Relaxed point defects in CdHg4S5 (R3m)

Each is one defect in a periodic cell, named by the atoms that it adds and removes. Nearby atoms may have rearranged, and its site needn't be the most stable one. Unless it was free, the lattice is the bulk crystal's, which may come from another functional.

S in place of one Cd atom (Cd6Hg28S36, charge +2), loosely relaxed in r2SCAN:
70
Lattice="-8.373 -7.2513 0 2.0933 -10.8769 0 0 -2.4171 17.0687" pbc="T T T"
Cd -2.114 -10.925 0.015
S 1.847 -10.805 1.9
S -4.14 -14.525 2.504
S -6.356 -10.911 2.497
S -2.174 -10.835 2.547
S -4.131 -7.246 2.501
S -0.016 -7.202 2.531
S -2.144 -3.651 2.497
Hg -4.269 -12.122 3.403
Hg -2.021 -8.441 3.49
Hg -4.205 -4.911 3.495
Hg -0.099 -4.758 3.503
Hg -6.266 -15.2 3.59
Hg -0.464 -12.328 3.569
Hg -5.818 -8.729 3.558
S -6.291 -15.742 5.998
S -4.206 -12.088 5.952
S 0.023 -12.058 5.977
S -2.155 -8.463 6.001
S -6.318 -8.438 5.974
S 0.009 -4.878 6.003
S -4.163 -4.776 6
Hg -4.128 -16.885 6.834
Hg -0.012 -2.481 6.841
Hg -6.249 -13.315 6.925
Hg -2.108 -13.219 6.912
Hg -4.248 -9.703 6.908
Hg -0.074 -9.632 6.872
Hg -2.112 -6.052 6.879
S -4.172 -16.917 9.38
S -6.274 -13.29 9.441
S -2.082 -13.279 9.433
S -4.178 -9.674 9.431
S 0.007 -9.687 9.408
S -2.085 -6.056 9.412
S 0.004 -2.404 9.385
Hg -6.25 -18.119 10.242
Hg -4.173 -14.515 10.25
Hg 0.005 -7.278 10.246
Hg -2.073 -3.642 10.222
Hg -6.294 -10.862 10.26
Hg -2.091 -10.867 10.311
Hg -4.187 -7.247 10.255
S -6.2 -18.116 12.814
S -4.174 -14.507 12.809
S -6.247 -10.867 12.819
S -4.16 -7.269 12.814
S 0.022 -7.234 12.81
S -2.079 -3.677 12.799
S -2.064 -10.875 12.879
Hg 0.081 -12.123 13.374
Hg -6.277 -15.7 13.646
Hg -2.106 -15.737 13.636
Hg -4.176 -12.112 13.656
Hg -6.221 -8.481 13.73
Hg -2.052 -8.429 13.666
Hg 0.053 -4.821 13.656
S -6.263 -15.673 16.227
S -2.065 -15.698 16.215
S -4.148 -12.088 16.241
S -2.039 -8.514 16.243
S -0.061 -4.874 16.216
S 0.098 -12.168 16.255
S -6.219 -8.389 16.256
Cd -4.171 -16.861 17.005
Cd -6.279 -13.239 17.004
Cd -4.176 -9.67 17.006
Cd -2.126 -6.096 17.008
S 1.885 -13.21 17.052
Cd 0.077 -9.645 17.064

S in place of one Cd atom (Cd6Hg28S36, charge +1, atomic moments summing to 0.7 μB), loosely relaxed in r2SCAN:
70
Lattice="-8.373 -7.2513 0 2.0933 -10.8769 0 0 -2.4171 17.0687" pbc="T T T"
Cd -2.222 -10.98 0.067
Cd 0.079 -7.065 0.056
S 1.574 -10.611 0.337
S 1.656 -10.649 2.32
S -4.16 -14.532 2.469
S -6.363 -10.887 2.49
S -4.16 -7.203 2.483
S -2.164 -3.621 2.457
S -2.302 -10.833 2.586
S -0.044 -7.073 2.582
Hg -4.359 -12.202 3.445
Hg -0.381 -12.229 3.437
Hg -2.021 -8.422 3.399
Hg -6.295 -15.374 3.455
Hg -5.896 -8.66 3.476
Hg -4.204 -4.852 3.47
Hg -0.115 -4.624 3.543
S -6.299 -15.753 5.935
S 0.023 -12.065 5.914
S -2.133 -8.473 5.948
S -6.319 -8.435 5.925
S -4.198 -12.091 5.967
S -4.153 -4.784 5.977
S 0.014 -4.848 6.023
Hg -4.149 -16.877 6.791
Hg -2.101 -6.084 6.837
Hg -6.251 -13.352 6.858
Hg -2.066 -13.234 6.877
Hg -4.226 -9.677 6.87
Hg -0.05 -9.667 6.859
Hg -0.022 -2.437 6.851
S -4.146 -16.916 9.338
S -6.254 -13.317 9.385
S -2.048 -13.289 9.41
S -4.176 -9.679 9.397
S 0.017 -9.713 9.392
S -2.067 -6.073 9.376
S 0.005 -2.391 9.385
Hg -4.144 -14.513 10.241
Hg -6.297 -10.897 10.215
Hg 0.028 -7.296 10.228
Hg -2.049 -3.685 10.241
Hg -6.206 -18.096 10.267
Hg -2.1 -10.878 10.312
Hg -4.172 -7.257 10.256
S -6.153 -18.142 12.832
S -4.178 -14.547 12.793
S -6.228 -10.883 12.761
S -4.146 -7.265 12.795
S 0.05 -7.218 12.778
S -2.027 -3.715 12.817
S -2.053 -10.881 12.888
Hg 0.108 -12.15 13.205
Hg -4.186 -12.155 13.635
Hg -6.312 -15.726 13.683
Hg -2.092 -15.735 13.656
Hg -2.014 -8.4 13.651
Hg -6.149 -8.551 13.803
Hg 0.143 -4.82 13.803
S -6.174 -15.734 16.242
S -2.023 -15.715 16.222
S -4.167 -12.104 16.207
S -2.056 -8.514 16.214
S -6.219 -8.499 16.26
S 0.04 -4.902 16.261
S -0.039 -12.053 16.555
Cd -4.082 -17.004 16.965
Cd -6.257 -13.301 16.993
Cd -4.171 -9.696 16.99
Cd -2.026 -6.091 16.959

Cd in place of one S atom (Cd8Hg28S34, charge +2), relaxed in r2SCAN:
70
Lattice="-8.373 -7.2513 0 2.0933 -10.8769 0 0 -2.4171 17.0687" pbc="T T T"
S -6.281 -18.172 2.529
S -4.138 -14.487 2.532
S -2.11 -10.894 2.51
S -6.287 -10.848 2.51
S -4.149 -7.256 2.517
S -0.032 -7.23 2.544
S -2.09 -3.632 2.536
Hg -6.264 -15.718 2.91
Hg -4.228 -12.052 3.332
Hg -0.047 -12.103 3.331
Hg -6.216 -8.436 3.341
Hg 0.026 -4.796 3.347
Hg -2.095 -8.521 3.37
Hg -4.149 -4.877 3.372
Cd -6.27 -15.707 5.95
S -4.161 -12.12 5.919
S 0.016 -12.077 5.916
S -6.335 -8.491 5.923
S -2.142 -8.464 5.946
S -4.126 -4.8 5.943
S -0.003 -4.808 5.931
Hg -4.252 -9.71 6.832
Hg -2.062 -13.288 6.874
Hg -2.025 -6.066 6.871
Hg -0.05 -2.402 6.915
Hg -6.278 -12.879 7.012
Hg -0.357 -9.859 7.015
Hg -5.868 -6.265 6.98
S -4.206 -16.906 9.42
S -6.284 -13.3 9.447
S -2.07 -13.263 9.394
S -4.193 -9.666 9.375
S 0.011 -9.645 9.448
S -2.132 -6.038 9.394
S 0 -2.448 9.421
Hg -6.283 -18.182 10.284
Hg -4.132 -14.467 10.278
Hg -2.126 -10.863 10.328
Hg -6.258 -10.85 10.342
Hg -4.198 -7.273 10.328
Hg -0.062 -7.202 10.306
Hg -2.109 -3.639 10.308
S -6.277 -18.12 12.819
S -4.192 -14.505 12.814
S -0.001 -14.496 12.836
S -2.092 -10.873 12.848
S -4.194 -7.25 12.848
S 0.003 -7.256 12.832
S -6.281 -10.878 12.86
Hg -6.275 -15.714 13.692
Hg -2.097 -15.701 13.682
Hg -4.181 -12.101 13.688
Hg 0.013 -12.082 13.69
Hg -6.293 -8.46 13.701
Hg -2.094 -8.453 13.693
Hg -0.011 -4.845 13.686
S -2.077 -15.701 16.241
S -4.186 -12.084 16.247
S -0.001 -4.849 16.245
S -6.279 -15.719 16.257
S 0.009 -12.075 16.256
S -6.286 -8.454 16.264
S -2.103 -8.451 16.251
Cd -4.161 -16.906 17.009
Cd -6.273 -13.3 17.011
Cd -2.088 -13.287 17.011
Cd -4.19 -9.671 17.017
Cd -0.018 -9.656 17.023
Cd -2.092 -6.043 17.042
Cd 0 -2.442 17.007

Cd in place of one S atom (Cd8Hg28S34, charge +4), relaxed in r2SCAN:
70
Lattice="-8.373 -7.2513 0 2.0933 -10.8769 0 0 -2.4171 17.0687" pbc="T T T"
S -6.293 -18.177 2.504
S -4.142 -14.483 2.5
S -2.158 -10.912 2.479
S -6.288 -10.8 2.48
S -4.123 -7.279 2.497
S -0.017 -7.222 2.516
S -2.094 -3.632 2.534
Hg -6.258 -15.729 2.727
Hg -0.072 -12.084 3.211
Hg -4.171 -4.896 3.25
Hg 0.051 -4.789 3.239
Hg -4.285 -12.069 3.278
Hg -2.043 -8.545 3.271
Hg -6.219 -8.382 3.297
S -0.06 -12.031 5.827
S -4.228 -12.157 5.878
S -2.092 -8.492 5.877
S -6.342 -8.406 5.892
S -4.103 -4.864 5.851
S 0.036 -4.767 5.851
Hg -4.251 -9.702 6.492
Hg -2.113 -13.357 6.603
Hg -1.939 -6.089 6.628
Hg -0.106 -2.317 6.658
Hg -6.33 -12.663 7.134
Hg -0.545 -9.989 7.14
Hg -5.666 -6.308 7.083
Cd -6.263 -15.72 9.166
S -1.956 -13.207 9.199
S -4.164 -9.697 9.185
S -2.249 -5.998 9.209
S 0.021 -2.594 9.224
S -4.151 -16.973 9.483
S -6.266 -13.276 9.516
S -0.027 -9.663 9.517
Hg -2.101 -3.653 10.282
Hg -2.401 -11.03 10.427
Hg -6.19 -10.513 10.415
Hg -3.926 -7.514 10.417
Hg -6.43 -18.65 10.493
Hg -3.651 -14.42 10.475
Hg -0.352 -6.838 10.498
S -0.002 -14.479 12.775
S -6.299 -10.895 12.837
S -2.072 -10.844 12.848
S -4.228 -7.234 12.84
S -6.27 -18.115 12.864
S -4.189 -14.486 12.853
S -0.001 -7.261 12.869
Hg -6.267 -15.699 13.717
Hg -2.063 -15.68 13.717
Hg 0.004 -12.096 13.741
Hg -4.164 -12.04 13.722
Hg -0.06 -4.829 13.724
Hg -6.283 -8.511 13.77
Hg -2.148 -8.416 13.753
S -6.281 -15.718 16.235
S -2.059 -15.697 16.229
S -4.195 -12.082 16.234
S -0.004 -4.852 16.234
S 0.004 -12.076 16.259
S -6.29 -8.443 16.28
S -2.115 -8.448 16.26
Cd -4.147 -16.881 16.989
Cd -6.277 -13.3 16.995
Cd -2.1 -13.283 16.995
Cd -4.199 -9.677 17.016
Cd -0.028 -9.649 17.003
Cd -0.003 -2.453 16.994
Cd -2.088 -6.042 17.055

Cd in place of one S atom (Cd8Hg28S34, charge -2), loosely relaxed in r2SCAN:
70
Lattice="-8.373 -7.2513 0 2.0933 -10.8769 0 0 -2.4171 17.0687" pbc="T T T"
Cd -6.291 -10.876 0.066
Cd -2.137 -10.915 0.133
Cd -4.208 -7.254 0.107
Cd -2.083 -3.607 0.067
S -0.074 -7.28 2.434
S -6.208 -18.232 2.454
S -4.17 -14.536 2.515
S -6.287 -10.942 2.603
S -4.271 -7.226 2.621
S -1.996 -3.539 2.589
S -2.127 -10.915 2.662
Hg -2.161 -8.417 3.424
Hg -4.078 -4.773 3.36
Hg -4.201 -12.156 3.512
Hg 0.1 -11.997 3.536
Hg 0.001 -5.024 3.507
Hg -6.093 -15.826 3.632
Hg -6.345 -8.58 3.577
Hg 0.331 -8.639 5.537
Hg -4.388 -16.473 5.939
S -3.985 -4.62 5.921
S -2.252 -8.62 6.023
S -0.021 -4.768 6.04
S -4.333 -12.483 6.052
S 0.118 -11.637 6.059
S -6.144 -8.397 6.077
Hg -0.012 -2.287 6.509
Hg -1.854 -13.057 6.62
Hg -2.176 -6.209 6.648
Hg -4.398 -10.114 6.693
Hg -6.651 -13.791 6.993
Cd -6.188 -16.343 8.017
S -2.064 -13.312 9.32
S -4.167 -9.669 9.336
S -2.017 -6.055 9.324
S 0.037 -2.367 9.325
S 0.152 -9.709 9.492
S -6.266 -13.232 9.651
S -4.36 -16.954 9.782
Hg -4.196 -7.188 9.853
Hg -2.078 -10.909 10.088
Hg -2.026 -3.628 10.105
Hg -4.109 -14.474 10.3
Hg -6.283 -10.795 10.277
Hg 0.004 -7.322 10.344
Hg -6.431 -18.452 10.752
S -2.087 -10.846 12.748
S -4.165 -7.224 12.654
S -2.103 -3.629 12.739
S -4.103 -14.431 12.915
S -6.261 -10.786 12.881
S -0.032 -7.23 12.903
S -6.344 -18.132 13.182
Hg -6.219 -15.595 13.624
Hg 0.017 -4.773 13.626
Hg -2.048 -15.803 13.705
Hg -4.162 -11.999 13.731
Hg -2.174 -8.458 13.675
Hg -6.13 -8.357 13.727
Hg -0.189 -12.204 13.784
S -6.299 -15.686 16.249
S -2.178 -8.426 16.24
S 0 -4.87 16.214
S -2.095 -15.714 16.276
S -4.189 -12.074 16.318
S -0.061 -12.109 16.326
S -6.28 -8.462 16.285
Cd -0.054 -9.622 16.989
Cd -0.008 -2.462 17.011
Cd -4.225 -16.915 17.059

Cd in place of one S atom (Cd8Hg28S34, charge -1, atomic moments summing to 0.6 μB), relaxed in r2SCAN:
70
Lattice="-8.373 -7.2513 0 2.0933 -10.8769 0 0 -2.4171 17.0687" pbc="T T T"
Cd -6.273 -10.89 0.015
Cd -4.175 -7.259 0.038
Cd -2.068 -3.63 0.01
Cd -2.109 -10.917 0.061
Cd 0.029 -7.269 0.065
S -6.282 -18.223 2.474
S -4.211 -14.562 2.496
S -2.028 -3.609 2.549
S -6.269 -10.938 2.556
S -2.105 -10.94 2.599
S 0.009 -7.325 2.612
S -4.231 -7.235 2.569
Hg -4.186 -12.199 3.412
Hg -6.325 -8.541 3.449
Hg -2.192 -8.503 3.399
Hg -4.139 -4.77 3.376
Hg 0.049 -12.099 3.536
Hg 0.022 -4.9 3.464
Hg -6.325 -15.812 3.653
Hg -4.575 -16.598 5.629
S -4.326 -12.34 5.997
S 0.05 -11.689 6.041
S -2.224 -8.566 5.974
S -6.216 -8.413 6.002
S -0.119 -4.769 6.023
S -4.192 -4.675 5.953
Hg 0.331 -8.55 6.184
Hg -0.043 -2.265 6.637
Hg -1.915 -13.11 6.687
Hg -2.319 -6.142 6.709
Hg -4.348 -9.93 6.768
Hg -6.534 -13.404 6.888
Cd -6.007 -16.074 8.045
S -2.056 -13.288 9.335
S -2.048 -6.044 9.331
S 0.024 -2.414 9.327
S -4.147 -9.722 9.364
S 0.137 -9.702 9.376
S -6.256 -13.325 9.51
S -4.251 -16.948 9.621
Hg -4.094 -7.304 10.121
Hg -2.015 -10.896 10.202
Hg -6.282 -10.844 10.238
Hg -2.052 -3.629 10.19
Hg -0.055 -7.348 10.318
Hg -4.038 -14.481 10.366
Hg -6.356 -18.324 10.562
S -0.013 -14.494 12.782
S -6.264 -10.867 12.817
S -2.079 -10.847 12.797
S -4.166 -7.257 12.757
S -4.169 -14.471 12.917
S -0.02 -7.229 12.869
S -6.298 -18.158 13.05
Hg -2.072 -15.755 13.678
Hg -6.292 -15.674 13.692
Hg -4.156 -12.032 13.712
Hg -6.192 -8.47 13.709
Hg -2.111 -8.448 13.736
Hg -0.005 -4.783 13.663
Hg -0.091 -12.132 13.766
S -2.068 -15.727 16.247
S 0.018 -4.861 16.222
S -6.28 -15.721 16.274
S -4.176 -12.091 16.285
S -0.024 -12.106 16.317
S -6.26 -8.475 16.266
S -2.07 -8.478 16.298
Cd -8.362 -9.7 17.034
Cd -4.172 -16.925 17.05

Hg in place of one S atom (Cd16Hg65S79, charge +2), relaxed in r2SCAN:
160
Lattice="-16.7461 0 0 -8.373 -14.5025 0 -8.373 4.8342 17.0687" pbc="T T T"
Cd -16.744 0 0.003
S -18.848 -10.878 2.546
S -14.655 -10.882 2.546
S -10.459 -10.88 2.549
S -20.907 -7.273 2.537
S -16.75 -7.252 2.547
S -12.595 -7.272 2.536
S -8.377 0.034 2.536
S -23.038 -10.882 2.55
S -8.376 -7.305 2.571
S -18.845 -3.621 2.55
S -14.647 -3.623 2.551
S -10.511 -3.601 2.562
S -6.238 -3.603 2.562
S -16.749 -0.003 2.558
S -12.566 -0.017 2.55
S -4.185 -0.011 2.551
Hg -8.378 -4.838 2.866
Hg -25.126 -12.102 3.418
Hg -20.941 -12.102 3.369
Hg -12.564 -12.092 3.368
Hg -16.758 -12.045 3.429
Hg -22.961 -8.481 3.39
Hg -18.809 -8.487 3.436
Hg -14.703 -8.493 3.431
Hg -10.549 -8.479 3.387
Hg -20.891 -4.898 3.383
Hg -12.604 -4.898 3.388
Hg -16.749 -4.839 3.369
Hg -18.838 -1.211 3.415
Hg -14.67 -1.214 3.415
Hg -10.443 -1.149 3.395
Hg -6.312 -1.148 3.383
S -20.975 -12.104 5.944
S -12.531 -12.103 5.944
S -16.752 -4.798 5.946
S -25.128 -12.08 5.975
S -16.75 -12.094 5.982
S -23.042 -8.505 5.964
S -14.649 -8.45 5.981
S -10.464 -8.501 5.963
S -18.851 -8.45 5.985
S -20.917 -4.801 5.96
S -12.582 -4.803 5.964
Hg -8.385 -4.84 5.999
S -18.849 -1.215 5.974
S -14.653 -1.213 5.973
S -10.515 -1.19 5.966
S -6.249 -1.203 5.962
Hg -20.906 -9.735 6.837
Hg -16.754 -9.671 6.828
Hg -12.605 -9.735 6.836
Hg -18.788 -6.029 6.828
Hg -14.722 -6.03 6.824
Hg -10.52 1.278 6.846
Hg -6.245 1.258 6.822
Hg -25.133 -9.707 6.913
Hg -20.911 -2.398 6.92
Hg -16.752 -2.39 6.86
Hg -12.6 -2.401 6.917
Hg -18.823 1.183 6.858
Hg -14.698 1.186 6.857
Hg -22.572 -6.315 7.044
Hg -8.387 -1.884 7.046
Hg -10.928 -6.315 7.05
S -25.124 -9.71 9.435
S -20.938 -9.665 9.393
S -16.75 -9.666 9.387
S -12.561 -9.661 9.392
S -18.854 -6.043 9.388
S -14.652 -6.043 9.385
S -20.903 -2.396 9.439
S -16.752 -2.411 9.407
S -12.6 -2.397 9.438
S -18.838 1.206 9.407
S -14.665 1.203 9.406
S -10.466 1.196 9.399
S -6.29 1.196 9.384
S -23.038 -6.045 9.465
S -10.473 -6.04 9.47
S -8.378 -2.433 9.464
Hg -14.667 -10.886 10.241
Hg -27.261 -10.901 10.296
Hg -22.998 -10.903 10.29
Hg -18.841 -10.882 10.25
Hg -25.138 -7.334 10.283
Hg -20.901 -7.283 10.335
Hg -16.758 -7.256 10.251
Hg -12.623 -7.281 10.341
Hg -18.813 -3.655 10.292
Hg -14.702 -3.655 10.291
Hg -22.965 -3.598 10.28
Hg -10.546 -3.591 10.288
Hg -20.942 0.043 10.295
Hg -16.757 -0.005 10.295
Hg -12.573 0.037 10.298
Hg -8.378 0.034 10.334
S -16.748 -7.25 12.812
S -25.121 -7.244 12.831
S -27.214 -3.626 12.834
S -23.034 -3.628 12.829
S -18.841 -3.62 12.841
S -14.659 -3.62 12.839
S -20.933 -0.001 12.843
S -16.75 0.001 12.843
S -12.569 0.001 12.845
S -18.84 3.624 12.842
S -14.658 3.624 12.839
S -10.466 3.627 12.812
S -6.285 3.625 12.806
S -29.312 -7.249 12.864
S -20.935 -7.249 12.86
S -25.124 0 12.86
Hg -27.21 -8.465 13.696
Hg -23.044 -8.468 13.699
Hg -18.834 -8.469 13.699
Hg -14.677 -8.477 13.702
Hg -25.129 -4.835 13.702
Hg -20.941 -4.822 13.699
Hg -16.754 -4.847 13.688
Hg -12.571 -4.822 13.703
Hg -23.026 -1.219 13.698
Hg -18.843 -1.208 13.708
Hg -14.667 -1.21 13.71
Hg -10.487 -1.216 13.702
Hg -20.952 2.421 13.685
Hg -16.752 2.41 13.705
Hg -12.556 2.425 13.685
Hg -8.379 2.431 13.702
S -31.398 -8.46 16.264
S -27.211 -8.457 16.262
S -23.023 -8.458 16.262
S -18.835 -8.46 16.263
S -29.305 -4.833 16.265
S -25.118 -4.832 16.259
S -20.932 -4.834 16.263
S -16.745 -4.846 16.255
S -27.211 -1.207 16.265
S -23.027 -1.208 16.262
S -18.83 -1.203 16.28
S -14.662 -1.204 16.281
S -25.117 2.419 16.264
S -20.944 2.425 16.253
S -16.745 2.409 16.277
S -12.546 2.426 16.253
Cd -25.119 -9.668 17.044
Cd -20.933 -2.416 17.045
Cd -12.56 -2.416 17.046
Cd -18.866 1.225 17.05
Cd -29.303 -9.665 17.065
Cd -20.93 -9.663 17.064
Cd -27.209 -6.041 17.061
Cd -23.028 -6.041 17.06
Cd -18.842 -6.045 17.063
Cd -14.651 -6.045 17.064
Cd -25.119 -2.42 17.062
Cd -16.748 -2.448 17.06
Cd -23.028 1.206 17.065
Cd -14.625 1.225 17.05
Cd -10.463 1.209 17.063
